Relaxed structures from a DFT study of gaseous RuCp(CO)2; name: dicarbonyl(cyclopentadienyl)ruthenium

They can include metastable forms and fragments. An ion may have rearranged or come apart. Learned potentials proposed many of the starting structures.

The neutral form of RuCp(CO)2 (7 C, 5 H, 2 O and 1 Ru atoms, doublet), relaxed in ωB97X-D3(BJ):
15
pbc="F F F"
Ru -0.045 0.742 -0.471
C 1.036 0.085 1.424
C -0.37 -0.051 1.602
C -0.845 -1.029 0.657
C 0.26 -1.457 -0.121
C 1.427 -0.747 0.337
H 1.691 0.749 1.989
H -0.971 0.447 2.362
H -1.872 -1.378 0.56
H 0.234 -2.195 -0.922
H 2.441 -0.874 -0.041
C 0.484 0.888 -2.269
O 0.8 0.901 -3.372
C -1.631 1.7 -0.782
O -2.64 2.22 -0.953

The cation of RuCp(CO)2 (7 C, 5 H, 2 O and 1 Ru atoms, charge +1, singlet), relaxed in ωB97X-D3(BJ):
15
pbc="F F F"
Ru 0.121 0.761 -0.458
C 0.706 -1.343 -0.179
C 1.559 -0.546 0.609
C 0.749 0.163 1.581
C -0.597 -0.206 1.382
C -0.655 -1.081 0.233
H 1.011 -2 -0.995
H 2.644 -0.477 0.513
H 1.121 0.85 2.342
H -1.454 0.151 1.955
H -1.549 -1.563 -0.162
C 0.098 0.533 -2.389
O 0.065 0.295 -3.494
C -1.433 1.929 -0.488
O -2.386 2.535 -0.45

The anion of RuCp(CO)2 (7 C, 5 H, 2 O and 1 Ru atoms, charge -1, singlet), relaxed in ωB97X-D3(BJ):
15
pbc="F F F"
Ru -0.099 0.523 -0.64
C 0.589 -1.513 0.084
C 1.334 -0.533 0.821
C 0.41 0.226 1.586
C -0.904 -0.288 1.325
C -0.795 -1.387 0.42
H 1.013 -2.253 -0.596
H 2.415 -0.393 0.794
H 0.654 1.055 2.251
H -1.83 0.084 1.766
H -1.61 -2.014 0.059
C 0.537 0.658 -2.347
O 0.959 0.722 -3.44
C -1.032 2.064 -0.952
O -1.641 3.05 -1.132
